Relaxed crystal structures

ThBN (Cmcm), relaxed in r2SCAN:
{"group": "Cmcm", "cell": {"a": 3.801, "b": 12.29, "c": 3.459}, "sites": [["Th", "4c", 0, 0.1365, 0.25], ["B", "4c", 0, 0.4653, 0.25], ["N", "4c", 0, 0.3413, 0.25]]}

ThB4 (P4/mbm), relaxed in r2SCAN:
{"group": "P4/mbm", "cell": {"a": 7.26, "c": 4.122}, "sites": [["Th", "4g", 0.1853, 0.6853, 0], ["B", "4e", 0, 0, 0.2009], ["B", "4h", 0.4098, 0.9098, 0.5], ["B", "8j", 0.039, 0.1745, 0.5]]}
